Relaxed structures: amorphous Al52Si30Y18 oxynitride with 13% N

A learned potential made each cell by melting and quenching, and DFT then relaxed it at 0 K.

A cell of the glass, with its volume free (Al21N8O54Si12Y7), relaxed in r2SCAN+rVV10:
102
Lattice="10.7804 0 0 0 10.7804 0 0 0 10.7804" pbc="T T T"
O 8.517 8.023 0.046
O 5.585 5.201 0.114
Al 6.893 4.049 0.245
Si 10.062 0.522 0.364
Si 6.921 8.333 0.365
Y 1.609 2.448 0.731
O 0.57 4.447 0.767
O 10.282 9.743 0.799
Al 4.032 4.954 0.906
O 6.878 9.719 1.241
O 6.447 7.196 1.391
Al 1.15 9.194 1.376
O 7.808 4.793 1.531
Al 0.994 6.041 1.584
O 10.386 1.364 1.743
Al 9.444 8.44 1.796
O 2.851 5.912 1.924
O 0.345 7.713 1.894
O 4.677 3.93 2.228
Si 7.384 6.168 2.285
O 2.61 2.249 2.638
O 8.708 7.066 2.63
Si 6.061 10.015 2.607
O 1.357 10.317 2.731
O 4.552 9.415 2.769
O 6.178 0.752 3.056
Al 10.52 0.311 3.198
Si 3.741 3.24 3.312
N 9.366 9.635 3.296
O 1.018 5.92 3.467
O 6.36 5.892 3.5
Si 2.666 5.929 3.606
Y 3.184 0.271 3.671
O 6.664 9.091 3.879
O 3.03 4.428 4.18
O 4.47 2.213 4.334
Al 4.869 8.419 4.435
O 10.618 1.489 4.527
Al 6.219 1.753 4.504
N 3.567 7.043 4.491
Si 8.212 9.527 4.488
O 7.432 3.014 4.573
Al 7.024 4.742 4.605
O 8.673 5.375 4.629
Y 10.173 7.028 4.745
O 8.011 0.124 5.304
Y 9.635 3.66 5.313
O 4.015 9.765 5.303
O 8.388 8.274 5.539
O 2.103 0.779 5.612
O 5.737 4.696 5.804
Al 4.556 5.982 5.767
Si 0.657 1.441 5.976
O 5.584 7.513 5.973
O 0.598 8.731 6.035
O 0.142 5.488 6.074
O 5.843 1.216 6.172
O 0.949 3.036 6.267
O 3.041 5.472 6.636
Y 2.658 8.492 6.567
Al 7.287 0.453 6.85
Al 1.459 4.635 6.768
Al 7.151 7.907 6.75
Y 3.841 0.785 7.01
O 8.494 4.239 7.096
N 10.457 0.824 7.211
Al 0.149 9.798 7.44
O 6.85 9.564 7.481
Y 6.235 3.588 7.686
O 1.856 10.159 8.023
N 7.692 1.713 8.092
O 7.81 7.024 8.052
O 4.32 9.681 8.084
O 4.363 2.524 8.221
O 4.981 5.606 8.256
Al 3.212 5.661 8.427
O 2.474 7.357 8.433
Al 9.529 1.686 8.571
Si 8.952 4.581 8.59
O 1.696 4.701 8.576
O 10.047 8.872 8.579
Si 5.752 9.522 8.772
O 10.084 3.435 9.042
O 9.835 5.881 9.142
Al 9.093 7.573 9.104
O 7.598 4.504 9.443
O 6.162 0.037 9.62
Si 7.195 1.316 9.729
Al 5.384 6.463 9.721
Al 2.135 10.56 9.725
Al 0.477 5.002 9.834
N 5.936 8.195 9.794
Al 4.362 2.363 10.002
Si 2.352 7.548 10.059
N 8.803 1.01 10.224
O 0.665 0.783 10.253
O 3.192 1.068 10.278
O 3.612 6.431 10.287
N 6.177 2.462 10.47
O 1.128 6.575 10.554
O 3.315 3.65 10.72
N 2.287 9.047 10.762

A cell of the glass, with its volume free (Al21N8O54Si12Y7), relaxed in r2SCAN+rVV10:
102
Lattice="10.7417 0 0 0 10.7417 0 0 0 10.7417" pbc="T T T"
Al 7.357 2.003 0.327
O 3.274 1.528 0.377
O 3.103 4.328 0.551
O 1.674 9.197 0.868
O 9.361 9.622 1.047
Si 8.441 4.612 1.229
O 0.544 3.747 1.302
O 7.037 5.444 1.294
O 8.253 3.067 1.5
O 5.266 6.942 1.525
O 7.158 0.8 1.579
Y 3.594 8.24 1.643
Al 7.216 9.767 1.641
Y 10.067 7.558 1.745
Y 0.387 10.584 2.004
Al 3.219 4.334 2.296
O 9.239 5.448 2.371
Si 6.635 6.701 2.355
O 5.429 9.433 2.431
N 7.81 7.951 2.452
O 4.892 4.117 2.677
O 2.772 6.01 2.706
O 10.451 1.706 2.753
Si 0.586 3.063 2.761
O 2.242 3.041 3.076
Y 8.231 1.768 3.463
O 0.338 6.556 3.532
O 10.05 9.106 3.537
O 2.154 8.333 3.658
Si 8.456 8.864 3.828
N 7.52 10.261 3.813
Si 1.909 6.721 3.873
Si 5.841 10.006 3.905
O 1.792 0.266 4.036
O 10.708 3.826 4.019
Si 5.779 4.361 4.028
Al 9.927 5.322 4.016
N 6.264 6.109 3.972
O 7.153 3.526 4.133
O 4.942 0.5 4.321
Y 3.259 1.784 4.629
Al 1.623 9.531 4.952
O 8.103 7.931 5.121
O 5.59 8.666 5.092
O 4.796 3.785 5.243
Si 6.629 7.226 5.242
O 2.245 6.178 5.343
O 9.32 1.618 5.5
O 9.532 5.705 5.664
O 2.852 8.949 6.105
Al 0.121 1.085 6.213
O 0.478 10.115 6.252
N 1.856 1.966 6.626
Al 4.568 9.143 6.591
N 6.69 6.409 6.741
Al 2.515 7.267 6.706
O 0.589 7.651 6.678
O 4.338 0.222 6.862
Al 8.313 5.508 6.919
Al 0.216 5.939 6.878
O 6.933 1.52 7.119
Al 8.588 2.207 7.065
O 0.468 4.274 7.097
Y 5.72 3.472 7.195
O 7.938 3.856 7.238
O 4.276 7.402 7.212
Al 3.098 1.139 7.691
Si 0.865 2.91 7.743
Al 0.184 9.06 7.696
O 5.91 9.346 7.821
Al 5.901 0.377 7.863
N 10.273 1.836 7.881
O 2.033 6.122 8.001
Si 5.508 6.604 7.973
O 9.528 6.092 8.144
O 4.218 2.298 8.435
O 5.076 5.107 8.465
N 9.708 9.77 8.798
O 2.25 0.297 8.995
O 1.577 8.423 8.963
O 1.482 3.123 9.334
Al 9.842 0.788 9.379
O 5.848 7.285 9.396
Si 1.912 6.835 9.459
O 5.59 0.386 9.581
Al 5.659 9.14 9.656
O 8.328 1.499 9.76
Si 9.752 6.03 9.761
Al 2.41 9.588 10.035
Al 4.693 1.81 10.137
Al 1.825 1.575 10.224
Al 8.787 9.085 10.171
N 0.638 5.99 10.25
O 8.984 4.774 10.438
O 3.175 6.797 10.428
O 9.125 7.353 10.438
O 4.062 9.231 10.412
O 5.915 2.991 10.601
O 0.316 0.939 10.736
Al 1.445 4.376 10.707
Y 5.054 5.313 10.701
O 7.094 9.242 10.666

A cell of the glass, with its volume free (Al21N8O54Si12Y7), relaxed in r2SCAN+rVV10:
102
Lattice="10.677 0 0 0 10.677 0 0 0 10.677" pbc="T T T"
Al 8.15 5.318 0.029
O 6.198 1.595 0.054
O 8.36 9.175 0.152
Al 4.866 4.936 0.278
O 2.862 9.562 0.691
Si 4.887 1.989 0.96
O 7.816 3.842 0.988
O 4.025 6.227 1.132
Al 2.255 5.814 1.229
O 5.83 8.432 1.324
Al 4.542 9.711 1.279
Si 0.452 1.259 1.39
O 5.048 3.523 1.424
O 2.101 4.102 1.397
O 8.363 6.395 1.399
O 10.402 10.504 1.515
Al 9.095 9.386 1.704
O 4.926 0.699 2.012
O 10.219 2.509 2.003
O 10.67 5.456 2.219
Al 4.867 7.321 2.335
O 10.198 8.097 2.265
Y 1.55 9.211 2.313
O 1.694 1.074 2.399
Al 0.735 3.876 2.387
Si 9.589 6.614 2.445
O 2.144 6.959 2.674
O 4.035 8.888 2.912
Y 7.283 4.745 2.984
O 8.364 9.861 3.214
O 5.697 6.253 3.422
Y 6.476 0.149 3.604
O 7.649 2.121 3.668
Al 9.483 2.392 3.69
O 8.675 6.559 3.811
O 1.018 3.201 3.967
O 9.233 4.091 4.12
O 2.08 10.085 4.242
Al 1.503 1.188 4.263
O 3.04 5.062 4.346
Si 2.232 6.484 4.273
N 10.236 1.033 4.668
Al 3.596 9.257 4.736
Al 9.265 10.143 4.828
O 3.005 2.185 4.892
O 6.435 4.065 4.958
N 0.761 6.403 5.038
O 5.377 9.517 5.033
O 3.312 7.504 5.06
Si 7.151 2.633 5.236
Al 2.161 3.768 5.276
Al 10.195 5.023 5.321
O 5.874 1.556 5.36
Al 8.515 7.279 5.387
Y 5.021 5.76 5.519
O 9.746 8.568 5.558
O 7.69 10.287 5.626
Al 4.208 1.502 5.9
O 6.917 7.717 5.902
O 8.41 2.444 6.199
Si 6.543 9.272 6.189
O 0.443 3.8 6.3
O 3.562 10.554 6.255
Al 10.276 2.074 6.415
O 9.047 5.94 6.392
Al 0.565 7.718 6.353
O 1.249 1.144 6.51
O 3.176 4.344 6.743
O 1.47 9.123 6.818
Si 2.083 10.564 7.09
O 6.062 5.489 7.367
O 4.442 2.228 7.498
O 6.181 9.618 7.729
N 0.444 6.735 7.944
Si 3.634 3.559 8.081
Al 9.268 6.364 8.138
O 10.23 2.321 8.191
O 8.493 7.866 8.616
N 2.646 0.183 8.698
Y 0.521 4.396 8.726
O 9.959 10.447 8.683
Y 5.545 0.785 8.764
O 2.281 2.903 8.773
Si 6.082 4.745 8.775
O 6.876 3.285 8.879
O 2.815 7.879 9.018
N 4.455 4.341 9.269
Si 1.315 7.299 9.3
Si 10.068 1.224 9.354
N 9.261 5.042 9.357
Al 9.563 8.975 9.506
Si 2.307 1.523 9.681
Al 3.192 9.411 9.663
Y 6.593 8.118 9.881
O 0.415 8.384 10.136
O 4.936 9.775 10.059
N 6.414 5.772 10.157
O 8.79 1.485 10.273
O 1.543 6 10.289
N 0.783 1.51 10.419
Al 7.587 2.682 10.385
O 3.642 1.674 10.623

A cell of the glass, with its volume free (Al20N8O54Si12Y8), relaxed in r2SCAN+rVV10:
102
Lattice="10.6256 0 0 0 10.6256 0 0 0 10.6256" pbc="T T T"
O 1.97 3.155 0.008
Al 8.46 6.715 0.18
O 9.648 3.157 0.314
Al 3.418 9.248 0.364
O 7.669 10.01 0.429
O 6.956 7.641 0.554
O 3.758 7.531 0.719
Y 10.119 9.232 0.681
N 7.387 2.117 0.908
O 4.677 2.879 0.912
O 7.511 5.177 1.056
N 2.536 5.228 1.333
O 9.751 7.102 1.357
O 3.401 10.602 1.435
Al 9.134 1.952 1.526
Si 6.982 8.975 1.538
O 10.265 0.595 1.753
Si 3.561 6.442 1.898
Al 6.022 2.414 2.091
Y 2.601 3.053 2.198
Y 0.569 6.058 2.452
O 5.053 6.079 2.48
N 5.595 9.024 2.517
Al 6.892 5.25 2.663
O 8.228 9.2 2.66
Al 4.402 10.369 2.838
O 0.598 3.874 2.851
O 0.904 9.062 2.958
O 5.032 1.384 3.203
O 9.069 2.367 3.227
Al 0.219 0.048 3.295
O 6.307 3.699 3.271
N 2.677 6.975 3.293
O 8.864 4.988 3.427
O 7.166 6.761 3.561
Al 5.555 7.495 3.606
Si 9.838 3.698 3.679
Si 2.165 8.508 3.9
O 3.479 4.106 4.008
O 3.253 9.725 4.052
Si 8.35 9.402 4.302
O 9.449 10.611 4.419
O 0.995 1.096 4.464
Al 8.705 6.472 4.545
O 10.616 6.278 4.583
Al 3.336 5.72 4.721
O 9.038 8.128 4.929
Y 5.042 2.824 4.958
O 10.09 3.371 5.246
O 6.976 9.692 5.154
Al 10.014 1.545 5.317
N 4.755 6.914 5.274
N 1.779 8.229 5.545
O 7.745 5.817 5.891
Si 0.772 6.83 5.927
O 2.046 5.709 6.062
O 8.41 1.6 6.229
O 3.421 1.774 6.27
Y 1.98 10.581 6.27
Al 3.571 7.973 6.413
Al 6.26 6.587 6.461
O 6.284 3.299 6.647
Y 8.369 3.839 6.624
Si 6.994 9.573 6.842
O 3.971 4.299 6.893
O 3.839 9.607 6.882
O 10.59 1.089 7.074
N 10.409 6.797 7.277
O 6.384 8.13 7.289
Si 3.237 2.878 7.404
N 8.626 9.696 7.365
O 6.091 0.1 7.509
Si 8.977 0.705 7.499
Al 2.654 5.411 7.83
O 1.864 3.484 7.877
O 3.424 7.025 7.876
O 0.83 9.298 7.904
Al 5.493 4.105 7.981
O 6.012 5.742 7.987
Al 9.846 8.417 7.975
O 9.87 3.909 8.073
Al 4.535 10.428 8.332
Al 10.194 5.561 8.612
O 2.66 0.415 8.654
O 4.299 2.676 8.668
O 8.483 1.369 8.916
Y 0.311 2.453 9.246
Si 1.414 10.097 9.185
O 1.245 5.47 9.356
Y 5.072 7.126 9.435
O 6.39 3.569 9.526
O 3.686 5.063 9.452
O 8.73 5.423 9.629
O 9.376 7.994 9.634
O 4.514 9.214 9.606
O 0.18 0.311 9.797
O 5.563 0.942 9.836
Si 5.206 2.503 10.049
Al 7.318 0.834 10.171
Si 2.358 4.722 10.36
O 1.742 9.079 10.419
Al 8.014 3.909 10.561

A cell of the glass, with its volume free (Al21N8O54Si12Y7), relaxed in r2SCAN+rVV10:
102
Lattice="10.869 0 0 0 10.869 0 0 0 10.869" pbc="T T T"
Al 5.007 1.108 0.038
Si 5.078 6.212 0.033
Si 2.12 0.048 0.114
Al 2.197 2.889 0.081
O 4.024 2.705 0.219
O 10.001 9.97 0.366
O 1.511 4.358 0.676
O 9.951 6.277 0.922
O 5.971 7.314 0.851
O 6.339 2.609 0.983
O 7.817 8.99 0.952
N 1.728 1.415 1.072
O 2.053 9.602 1.118
O 4.76 5.08 1.166
Y 4.158 8.944 1.201
Si 4.984 3.486 1.324
Y 0.268 8.194 1.268
O 5.28 0.094 1.443
Si 8.918 10.043 1.607
O 8.377 0.69 1.679
Si 7.006 7.968 1.907
Al 8.945 5.484 2.091
O 1.477 6.592 2.083
Al 7.56 2.127 2.207
Al 1.018 4.838 2.275
O 8.479 3.7 2.476
Si 1.114 1.643 2.628
O 0.367 3.125 2.677
O 7.798 6.722 2.656
O 4.651 3.134 2.831
N 9.595 9.18 2.931
N 6.218 8.9 3.077
Al 5.807 10.729 3.076
O 3.773 7.679 3.177
O 10.859 0.76 3.34
O 10.283 5.265 3.314
O 2.429 4.74 3.491
Al 2.506 6.535 3.465
O 6.821 1.18 3.67
O 2.317 1.801 3.761
Al 9.832 3.403 3.75
Al 3.312 3.272 3.883
O 4.437 10.462 4.152
Al 10.338 10.244 4.259
Al 4.654 8.659 4.409
Y 8.045 8.216 4.624
O 8.742 2.454 4.801
O 1.277 6.785 4.786
Al 10.694 5.748 5.027
Al 7.856 0.969 5.131
O 0.97 9.743 5.083
O 10.629 3.943 5.343
Y 2.852 0.281 5.492
O 3.893 3.058 5.46
N 8.842 10.322 5.453
O 5.964 8.331 5.573
Al 1.66 8.258 5.693
O 3.355 8.575 5.66
N 9.189 6.434 5.755
Y 8.252 3.744 6.552
O 1.081 1.335 6.738
O 7.115 1.364 6.726
Al 0.522 2.991 6.681
Si 4.638 2.935 6.842
O 6.048 3.799 6.82
O 1.733 4.194 6.905
O 4.332 1.376 7.226
Si 6.041 8.238 7.201
Si 8.63 6.767 7.336
O 1.322 7.789 7.314
Al 8.799 9.863 7.268
N 7.764 8.263 7.363
O 5.195 6.849 7.581
O 7.608 5.542 7.716
O 2.716 10.247 7.667
O 10.008 3.134 7.782
Al 1.106 0.021 7.938
O 4.105 4 8.02
Al 5.852 5.229 8.03
O 5.183 9.369 8.009
N 10.43 9.846 8.112
Si 2.505 4.286 8.299
Si 7.176 1.234 8.37
O 9.839 6.809 8.435
Al 4.263 0.013 8.462
Y 3.191 7.804 8.456
Al 0.105 8.156 8.5
O 8.198 0.013 8.651
O 7.776 2.71 8.774
O 2.369 5.739 8.933
O 1.898 3.118 9.247
O 5.828 0.997 9.264
Si 9.349 2.938 9.312
O 1.059 0.129 9.723
O 5.778 5.393 9.746
Al 10.022 10.815 9.715
O 9.839 1.628 10.019
O 0.889 7.816 10.011
O 9.488 4.263 10.126
Y 0.284 5.595 10.084
N 3.666 10.836 10.241
O 3.919 7.302 10.515

A cell of the glass, with its volume free (Al21N8O54Si12Y7), relaxed in r2SCAN+rVV10:
102
Lattice="10.7649 0 0 0 10.7649 0 0 0 10.7649" pbc="T T T"
O 7.992 2.547 0.166
Y 9.564 4.306 0.213
Al 5.298 8.251 0.542
O 5.428 0.457 0.604
Al 2.365 3.706 0.618
Si 6.983 5.583 0.842
Al 8.397 9.265 0.768
O 0.035 10.676 1.236
N 5.75 6.634 1.295
O 8.085 0.082 1.388
Si 8.02 1.651 1.545
O 2.184 5.146 1.647
O 8.523 5.695 1.56
O 6.4 4.232 1.687
O 2.041 7.875 1.662
Al 4.941 1.454 1.883
N 3.664 2.881 1.857
O 8.557 8.34 2.231
O 4.867 8.951 2.166
N 9.472 2.19 2.403
Y 4.325 5.15 2.378
Si 10.713 0.935 2.461
O 1.308 1.849 2.483
Al 1.597 6.439 2.637
N 6.671 1.903 2.759
Al 9.067 6.775 2.835
O 3.676 0.553 2.878
Si 2.802 1.986 3.067
Si 6.653 3.616 3.168
Y 3.107 9.187 3.198
O 0.005 6.701 3.296
Y 6.573 8.342 3.288
O 8.093 3.988 3.813
O 3.056 6.406 3.754
O 10.589 0.202 3.889
O 7.648 6.575 3.928
Si 9.308 2.886 3.998
O 5.51 4.258 4.113
Al 7.073 1.078 4.545
O 2.891 2.276 4.644
O 10.632 3.658 4.575
N 6.827 10.055 4.859
O 4.932 8.078 4.993
N 8.695 1.844 5.201
O 2.362 8.313 5.293
O 5.726 1.791 5.352
Al 3.534 6.996 5.354
Al 10.236 0.286 5.63
O 9.573 5.795 5.595
Al 8.013 6.493 5.622
Al 4.031 1.635 5.812
Y 0.186 7.624 5.824
O 8.625 8.153 5.758
O 3.857 10.57 5.839
Si 10.65 4.636 5.909
Al 5.329 9.538 5.944
O 0.644 9.801 6.013
Si 7.827 9.508 6.145
O 1.204 5.472 6.286
Y 6.121 3.746 6.405
Al 2.332 9.717 6.504
O 8.894 10.511 6.729
O 6.956 5.799 6.761
O 10.743 1.482 6.868
O 3.713 6.273 6.931
Al 9.157 2.377 6.997
O 4.238 2.751 7.131
O 6.597 9.185 7.242
O 10.109 3.897 7.253
O 3.348 8.717 7.771
O 2.102 0.155 7.861
O 7.731 2.823 7.9
O 10.673 7.636 7.896
Si 1.047 1.403 8.137
O 1.82 2.788 8.203
Si 3.805 7.171 8.286
O 5.65 4.439 8.425
Al 6.685 6.037 8.561
O 8.049 7.412 8.644
Y 1.312 4.859 8.676
Al 4.293 3.313 8.786
O 5.302 7.137 8.881
O 4.397 0.253 8.956
Al 7.45 9.155 9.042
Si 9.667 7.509 9.147
Al 3.095 9.93 9.14
O 7.05 0.117 9.21
O 0.142 0.988 9.402
O 2.59 6.754 9.362
Al 7.007 3.363 9.457
O 5.56 2.347 9.683
Si 5.678 0.694 9.796
O 3.282 4.113 9.936
O 10.258 6.153 9.898
N 9.423 9.039 9.996
O 1.566 9.404 9.995
N 7.44 5.076 10.053
Al 0.046 10.265 10.286
O 3.873 8.774 10.428
O 0.778 3.724 10.621
Al 2.32 7.967 10.691
O 6.859 8.78 10.715
